Relaxed structures from a DFT study of TaN (Fm-3m); in tension along [111]

They can include metastable forms, forms that only their symmetry keeps from distorting, and reference structures, such as a clean host or a free molecule. Many lattices were held, and may come from another functional.

The crystal (TaN), relaxed in r2SCAN with its tensile strain held at 1% and its other strains free:
{"group": "R-3m", "cell": {"a": 3.095, "c": 7.69}, "sites": [["N", "3b", 0, 0, 0.5], ["Ta", "3a", 0, 0, 0]]}

The crystal (TaN), relaxed in r2SCAN with its tensile strain held at 2.5% and its other strains free:
{"group": "R-3m", "cell": {"a": 3.075, "c": 7.804}, "sites": [["N", "3b", 0, 0, 0.5], ["Ta", "3a", 0, 0, 0]]}

The crystal (TaN), relaxed in r2SCAN with its tensile strain held at 5% and its other strains free:
{"group": "R-3m", "cell": {"a": 3.044, "c": 7.995}, "sites": [["N", "3b", 0, 0, 0.5], ["Ta", "3a", 0, 0, 0]]}

The crystal (TaN), relaxed in r2SCAN with its tensile strain held at 7.5% and its other strains free:
{"group": "R-3m", "cell": {"a": 3.015, "c": 8.185}, "sites": [["N", "3b", 0, 0, 0.5], ["Ta", "3a", 0, 0, 0]]}

The crystal (TaN), relaxed in r2SCAN with its tensile strain held at 10% and its other strains free:
{"group": "R-3m", "cell": {"a": 2.986, "c": 8.375}, "sites": [["N", "3b", 0, 0, 0.5], ["Ta", "3a", 0, 0, 0]]}

The crystal (TaN), relaxed in r2SCAN with its tensile strain held at 12.5% and its other strains free:
{"group": "R-3m", "cell": {"a": 2.958, "c": 8.566}, "sites": [["N", "3b", 0, 0, 0.5], ["Ta", "3a", 0, 0, 0]]}

The crystal (TaN), relaxed in r2SCAN with its tensile strain held at 15% and its other strains free:
{"group": "R-3m", "cell": {"a": 2.935, "c": 8.756}, "sites": [["N", "3b", 0, 0, 0.5], ["Ta", "3a", 0, 0, 0]]}

The crystal (TaN), relaxed in r2SCAN with its tensile strain held at 17.5% and its other strains free:
{"group": "R-3m", "cell": {"a": 2.916, "c": 8.946}, "sites": [["N", "3b", 0, 0, 0.5], ["Ta", "3a", 0, 0, 0]]}

The crystal (TaN), relaxed in r2SCAN with its tensile strain held at 20% and its other strains free:
{"group": "R-3m", "cell": {"a": 2.901, "c": 9.137}, "sites": [["N", "3b", 0, 0, 0.5], ["Ta", "3a", 0, 0, 0]]}

The crystal (TaN), relaxed in r2SCAN with its tensile strain held at 22.5% and its other strains free:
{"group": "R-3m", "cell": {"a": 2.889, "c": 9.327}, "sites": [["N", "3b", 0, 0, 0.5], ["Ta", "3a", 0, 0, 0]]}

The crystal (TaN), relaxed in r2SCAN with its tensile strain held at 25% and its other strains free:
{"group": "R-3m", "cell": {"a": 2.88, "c": 9.517}, "sites": [["N", "3b", 0, 0, 0.5], ["Ta", "3a", 0, 0, 0]]}

The crystal (TaN), relaxed in r2SCAN with its tensile strain held at 27.5% and its other strains free:
{"group": "R-3m", "cell": {"a": 2.872, "c": 9.708}, "sites": [["N", "3b", 0, 0, 0.5], ["Ta", "3a", 0, 0, 0]]}

The crystal (TaN), relaxed in r2SCAN with its tensile strain held at 30% and its other strains free:
{"group": "R-3m", "cell": {"a": 2.866, "c": 9.898}, "sites": [["N", "3b", 0, 0, 0.5], ["Ta", "3a", 0, 0, 0]]}

The crystal (TaN), relaxed in r2SCAN with its tensile strain held at 32.5% and its other strains free:
{"group": "R-3m", "cell": {"a": 2.859, "c": 10.088}, "sites": [["N", "3b", 0, 0, 0.5], ["Ta", "3a", 0, 0, 0]]}

The crystal (TaN), relaxed in r2SCAN with its tensile strain held at 35% and its other strains free:
{"group": "R-3m", "cell": {"a": 2.854, "c": 10.279}, "sites": [["N", "3b", 0, 0, 0.5], ["Ta", "3a", 0, 0, 0]]}

The crystal (TaN), relaxed in r2SCAN with its tensile strain held at 37.5% and its other strains free:
{"group": "R-3m", "cell": {"a": 2.852, "c": 10.469}, "sites": [["N", "3b", 0, 0, 0.5], ["Ta", "3a", 0, 0, 0]]}

The crystal (TaN), relaxed in r2SCAN with its tensile strain held at 40% and its other strains free:
{"group": "R-3m", "cell": {"a": 2.851, "c": 10.659}, "sites": [["N", "3b", 0, 0, 0.5], ["Ta", "3a", 0, 0, 0]]}

The crystal (TaN), relaxed in r2SCAN with its tensile strain held at 42.5% and its other strains free:
{"group": "R-3m", "cell": {"a": 2.848, "c": 10.85}, "sites": [["N", "3b", 0, 0, 0.5], ["Ta", "3a", 0, 0, 0]]}

The crystal (TaN), relaxed in r2SCAN with its tensile strain held at 45% and its other strains free:
{"group": "R-3m", "cell": {"a": 2.846, "c": 11.04}, "sites": [["N", "3b", 0, 0, 0.5], ["Ta", "3a", 0, 0, 0]]}

The crystal (TaN), relaxed in r2SCAN with its tensile strain held at 47.5% and its other strains free:
{"group": "R-3m", "cell": {"a": 2.845, "c": 11.231}, "sites": [["N", "3b", 0, 0, 0.5], ["Ta", "3a", 0, 0, 0]]}

The crystal (TaN), relaxed in r2SCAN with its tensile strain held at 50% and its other strains free:
{"group": "R-3m", "cell": {"a": 2.842, "c": 11.421}, "sites": [["N", "3b", 0, 0, 0.5], ["Ta", "3a", 0, 0, 0]]}

The crystal (TaN), relaxed in r2SCAN with its tensile strain held at 55% and its other strains free:
{"group": "R-3m", "cell": {"a": 2.837, "c": 11.802}, "sites": [["N", "3b", 0, 0, 0.5], ["Ta", "3a", 0, 0, 0]]}

The crystal (TaN), relaxed in r2SCAN with its tensile strain held at 57.5% and its other strains free:
{"group": "R-3m", "cell": {"a": 2.835, "c": 11.992}, "sites": [["N", "3b", 0, 0, 0.5], ["Ta", "3a", 0, 0, 0]]}

The crystal (TaN), relaxed in r2SCAN with its tensile strain held at 60% and its other strains free:
{"group": "R-3m", "cell": {"a": 2.832, "c": 12.182}, "sites": [["N", "3b", 0, 0, 0.5], ["Ta", "3a", 0, 0, 0]]}

The crystal (TaN), relaxed in r2SCAN with its tensile strain held at 52.5% and its other strains free:
{"group": "R-3m", "cell": {"a": 2.839, "c": 11.611}, "sites": [["N", "3b", 0, 0, 0.5], ["Ta", "3a", 0, 0, 0]]}

The crystal (TaN), relaxed in PBEsol with its tensile strain held at 1% and its other strains free:
{"group": "R-3m", "cell": {"a": 3.082, "c": 7.657}, "sites": [["N", "3b", 0, 0, 0.5], ["Ta", "3a", 0, 0, 0]]}

The crystal (TaN), relaxed in PBEsol with its tensile strain held at 2.5% and its other strains free:
{"group": "R-3m", "cell": {"a": 3.063, "c": 7.771}, "sites": [["N", "3b", 0, 0, 0.5], ["Ta", "3a", 0, 0, 0]]}

The crystal (TaN), relaxed in PBEsol with its tensile strain held at 5% and its other strains free:
{"group": "R-3m", "cell": {"a": 3.033, "c": 7.96}, "sites": [["N", "3b", 0, 0, 0.5], ["Ta", "3a", 0, 0, 0]]}

The crystal (TaN), relaxed in PBEsol with its tensile strain held at 7.5% and its other strains free:
{"group": "R-3m", "cell": {"a": 3.005, "c": 8.15}, "sites": [["N", "3b", 0, 0, 0.5], ["Ta", "3a", 0, 0, 0]]}

The crystal (TaN), relaxed in PBEsol with its tensile strain held at 10% and its other strains free:
{"group": "R-3m", "cell": {"a": 2.976, "c": 8.339}, "sites": [["N", "3b", 0, 0, 0.5], ["Ta", "3a", 0, 0, 0]]}

The crystal (TaN), relaxed in PBEsol with its tensile strain held at 12.5% and its other strains free:
{"group": "R-3m", "cell": {"a": 2.948, "c": 8.529}, "sites": [["N", "3b", 0, 0, 0.5], ["Ta", "3a", 0, 0, 0]]}

The crystal (TaN), relaxed in PBEsol with its tensile strain held at 15% and its other strains free:
{"group": "R-3m", "cell": {"a": 2.925, "c": 8.718}, "sites": [["N", "3b", 0, 0, 0.5], ["Ta", "3a", 0, 0, 0]]}

The crystal (TaN), relaxed in PBEsol with its tensile strain held at 17.5% and its other strains free:
{"group": "R-3m", "cell": {"a": 2.906, "c": 8.908}, "sites": [["N", "3b", 0, 0, 0.5], ["Ta", "3a", 0, 0, 0]]}

The crystal (TaN), relaxed in PBEsol with its tensile strain held at 20% and its other strains free:
{"group": "R-3m", "cell": {"a": 2.889, "c": 9.097}, "sites": [["N", "3b", 0, 0, 0.5], ["Ta", "3a", 0, 0, 0]]}

The crystal (TaN), relaxed in PBEsol with its tensile strain held at 22.5% and its other strains free:
{"group": "R-3m", "cell": {"a": 2.877, "c": 9.287}, "sites": [["N", "3b", 0, 0, 0.5], ["Ta", "3a", 0, 0, 0]]}

The crystal (TaN), relaxed in PBEsol with its tensile strain held at 25% and its other strains free:
{"group": "R-3m", "cell": {"a": 2.867, "c": 9.476}, "sites": [["N", "3b", 0, 0, 0.5], ["Ta", "3a", 0, 0, 0]]}

The crystal (TaN), relaxed in PBEsol with its tensile strain held at 27.5% and its other strains free:
{"group": "R-3m", "cell": {"a": 2.858, "c": 9.666}, "sites": [["N", "3b", 0, 0, 0.5], ["Ta", "3a", 0, 0, 0]]}

The crystal (TaN), relaxed in PBEsol with its tensile strain held at 30% and its other strains free:
{"group": "R-3m", "cell": {"a": 2.851, "c": 9.855}, "sites": [["N", "3b", 0, 0, 0.5], ["Ta", "3a", 0, 0, 0]]}

The crystal (TaN), relaxed in PBEsol with its tensile strain held at 32.5% and its other strains free:
{"group": "R-3m", "cell": {"a": 2.843, "c": 10.045}, "sites": [["N", "3b", 0, 0, 0.5], ["Ta", "3a", 0, 0, 0]]}

The crystal (TaN), relaxed in PBEsol with its tensile strain held at 35% and its other strains free:
{"group": "R-3m", "cell": {"a": 2.838, "c": 10.235}, "sites": [["N", "3b", 0, 0, 0.5], ["Ta", "3a", 0, 0, 0]]}

The crystal (TaN), relaxed in PBEsol with its tensile strain held at 37.5% and its other strains free:
{"group": "R-3m", "cell": {"a": 2.835, "c": 10.424}, "sites": [["N", "3b", 0, 0, 0.5], ["Ta", "3a", 0, 0, 0]]}

The crystal (TaN), relaxed in PBEsol with its tensile strain held at 40% and its other strains free:
{"group": "R-3m", "cell": {"a": 2.833, "c": 10.614}, "sites": [["N", "3b", 0, 0, 0.5], ["Ta", "3a", 0, 0, 0]]}

The crystal (TaN), relaxed in PBEsol with its tensile strain held at 42.5% and its other strains free:
{"group": "R-3m", "cell": {"a": 2.83, "c": 10.803}, "sites": [["N", "3b", 0, 0, 0.5], ["Ta", "3a", 0, 0, 0]]}

The crystal (TaN), relaxed in PBEsol with its tensile strain held at 45% and its other strains free:
{"group": "R-3m", "cell": {"a": 2.828, "c": 10.993}, "sites": [["N", "3b", 0, 0, 0.5], ["Ta", "3a", 0, 0, 0]]}

The crystal (TaN), relaxed in PBEsol with its tensile strain held at 47.5% and its other strains free:
{"group": "R-3m", "cell": {"a": 2.827, "c": 11.182}, "sites": [["N", "3b", 0, 0, 0.5], ["Ta", "3a", 0, 0, 0]]}

The crystal (TaN), relaxed in PBEsol with its tensile strain held at 50% and its other strains free:
{"group": "R-3m", "cell": {"a": 2.824, "c": 11.372}, "sites": [["N", "3b", 0, 0, 0.5], ["Ta", "3a", 0, 0, 0]]}

The crystal (TaN), relaxed in PBEsol with its tensile strain held at 55% and its other strains free:
{"group": "R-3m", "cell": {"a": 2.819, "c": 11.751}, "sites": [["N", "3b", 0, 0, 0.5], ["Ta", "3a", 0, 0, 0]]}

The crystal (TaN), relaxed in PBEsol with its tensile strain held at 57.5% and its other strains free:
{"group": "R-3m", "cell": {"a": 2.817, "c": 11.94}, "sites": [["N", "3b", 0, 0, 0.5], ["Ta", "3a", 0, 0, 0]]}

The crystal (TaN), relaxed in PBEsol with its tensile strain held at 60% and its other strains free:
{"group": "R-3m", "cell": {"a": 2.814, "c": 12.13}, "sites": [["N", "3b", 0, 0, 0.5], ["Ta", "3a", 0, 0, 0]]}

The crystal (TaN), relaxed in PBEsol with its tensile strain held at 52.5% and its other strains free:
{"group": "R-3m", "cell": {"a": 2.821, "c": 11.561}, "sites": [["N", "3b", 0, 0, 0.5], ["Ta", "3a", 0, 0, 0]]}

The crystal (TaN), relaxed in RPBE with its tensile strain held at 1% and its other strains free:
{"group": "R-3m", "cell": {"a": 3.125, "c": 7.765}, "sites": [["N", "3b", 0, 0, 0.5], ["Ta", "3a", 0, 0, 0]]}

The crystal (TaN), relaxed in RPBE with its tensile strain held at 2.5% and its other strains free:
{"group": "R-3m", "cell": {"a": 3.106, "c": 7.88}, "sites": [["N", "3b", 0, 0, 0.5], ["Ta", "3a", 0, 0, 0]]}

The crystal (TaN), relaxed in RPBE with its tensile strain held at 5% and its other strains free:
{"group": "R-3m", "cell": {"a": 3.075, "c": 8.072}, "sites": [["N", "3b", 0, 0, 0.5], ["Ta", "3a", 0, 0, 0]]}

The crystal (TaN), relaxed in RPBE with its tensile strain held at 7.5% and its other strains free:
{"group": "R-3m", "cell": {"a": 3.047, "c": 8.265}, "sites": [["N", "3b", 0, 0, 0.5], ["Ta", "3a", 0, 0, 0]]}

The crystal (TaN), relaxed in RPBE with its tensile strain held at 10% and its other strains free:
{"group": "R-3m", "cell": {"a": 3.018, "c": 8.457}, "sites": [["N", "3b", 0, 0, 0.5], ["Ta", "3a", 0, 0, 0]]}

The crystal (TaN), relaxed in RPBE with its tensile strain held at 12.5% and its other strains free:
{"group": "R-3m", "cell": {"a": 2.99, "c": 8.649}, "sites": [["N", "3b", 0, 0, 0.5], ["Ta", "3a", 0, 0, 0]]}

The crystal (TaN), relaxed in RPBE with its tensile strain held at 15% and its other strains free:
{"group": "R-3m", "cell": {"a": 2.967, "c": 8.841}, "sites": [["N", "3b", 0, 0, 0.5], ["Ta", "3a", 0, 0, 0]]}

The crystal (TaN), relaxed in RPBE with its tensile strain held at 17.5% and its other strains free:
{"group": "R-3m", "cell": {"a": 2.949, "c": 9.033}, "sites": [["N", "3b", 0, 0, 0.5], ["Ta", "3a", 0, 0, 0]]}

The crystal (TaN), relaxed in RPBE with its tensile strain held at 20% and its other strains free:
{"group": "R-3m", "cell": {"a": 2.934, "c": 9.226}, "sites": [["N", "3b", 0, 0, 0.5], ["Ta", "3a", 0, 0, 0]]}

The crystal (TaN), relaxed in RPBE with its tensile strain held at 22.5% and its other strains free:
{"group": "R-3m", "cell": {"a": 2.922, "c": 9.418}, "sites": [["N", "3b", 0, 0, 0.5], ["Ta", "3a", 0, 0, 0]]}

The crystal (TaN), relaxed in RPBE with its tensile strain held at 25% and its other strains free:
{"group": "R-3m", "cell": {"a": 2.913, "c": 9.61}, "sites": [["N", "3b", 0, 0, 0.5], ["Ta", "3a", 0, 0, 0]]}

The crystal (TaN), relaxed in RPBE with its tensile strain held at 27.5% and its other strains free:
{"group": "R-3m", "cell": {"a": 2.906, "c": 9.802}, "sites": [["N", "3b", 0, 0, 0.5], ["Ta", "3a", 0, 0, 0]]}

The crystal (TaN), relaxed in RPBE with its tensile strain held at 30% and its other strains free:
{"group": "R-3m", "cell": {"a": 2.9, "c": 9.995}, "sites": [["N", "3b", 0, 0, 0.5], ["Ta", "3a", 0, 0, 0]]}

The crystal (TaN), relaxed in RPBE with its tensile strain held at 32.5% and its other strains free:
{"group": "R-3m", "cell": {"a": 2.894, "c": 10.187}, "sites": [["N", "3b", 0, 0, 0.5], ["Ta", "3a", 0, 0, 0]]}

The crystal (TaN), relaxed in RPBE with its tensile strain held at 35% and its other strains free:
{"group": "R-3m", "cell": {"a": 2.889, "c": 10.379}, "sites": [["N", "3b", 0, 0, 0.5], ["Ta", "3a", 0, 0, 0]]}

The crystal (TaN), relaxed in RPBE with its tensile strain held at 37.5% and its other strains free:
{"group": "R-3m", "cell": {"a": 2.887, "c": 10.571}, "sites": [["N", "3b", 0, 0, 0.5], ["Ta", "3a", 0, 0, 0]]}

The crystal (TaN), relaxed in RPBE with its tensile strain held at 40% and its other strains free:
{"group": "R-3m", "cell": {"a": 2.884, "c": 10.763}, "sites": [["N", "3b", 0, 0, 0.5], ["Ta", "3a", 0, 0, 0]]}

The crystal (TaN), relaxed in RPBE with its tensile strain held at 42.5% and its other strains free:
{"group": "R-3m", "cell": {"a": 2.884, "c": 10.956}, "sites": [["N", "3b", 0, 0, 0.5], ["Ta", "3a", 0, 0, 0]]}

The crystal (TaN), relaxed in RPBE with its tensile strain held at 45% and its other strains free:
{"group": "R-3m", "cell": {"a": 2.882, "c": 11.148}, "sites": [["N", "3b", 0, 0, 0.5], ["Ta", "3a", 0, 0, 0]]}

The crystal (TaN), relaxed in RPBE with its tensile strain held at 47.5% and its other strains free:
{"group": "R-3m", "cell": {"a": 2.881, "c": 11.34}, "sites": [["N", "3b", 0, 0, 0.5], ["Ta", "3a", 0, 0, 0]]}

The crystal (TaN), relaxed in RPBE with its tensile strain held at 52.5% and its other strains free:
{"group": "R-3m", "cell": {"a": 2.877, "c": 11.724}, "sites": [["N", "3b", 0, 0, 0.5], ["Ta", "3a", 0, 0, 0]]}

The crystal (TaN), relaxed in RPBE with its tensile strain held at 55% and its other strains free:
{"group": "R-3m", "cell": {"a": 2.875, "c": 11.917}, "sites": [["N", "3b", 0, 0, 0.5], ["Ta", "3a", 0, 0, 0]]}

The crystal (TaN), relaxed in RPBE with its tensile strain held at 57.5% and its other strains free:
{"group": "R-3m", "cell": {"a": 2.873, "c": 12.109}, "sites": [["N", "3b", 0, 0, 0.5], ["Ta", "3a", 0, 0, 0]]}

The crystal (TaN), relaxed in RPBE with its tensile strain held at 50% and its other strains free:
{"group": "R-3m", "cell": {"a": 2.879, "c": 11.532}, "sites": [["N", "3b", 0, 0, 0.5], ["Ta", "3a", 0, 0, 0]]}
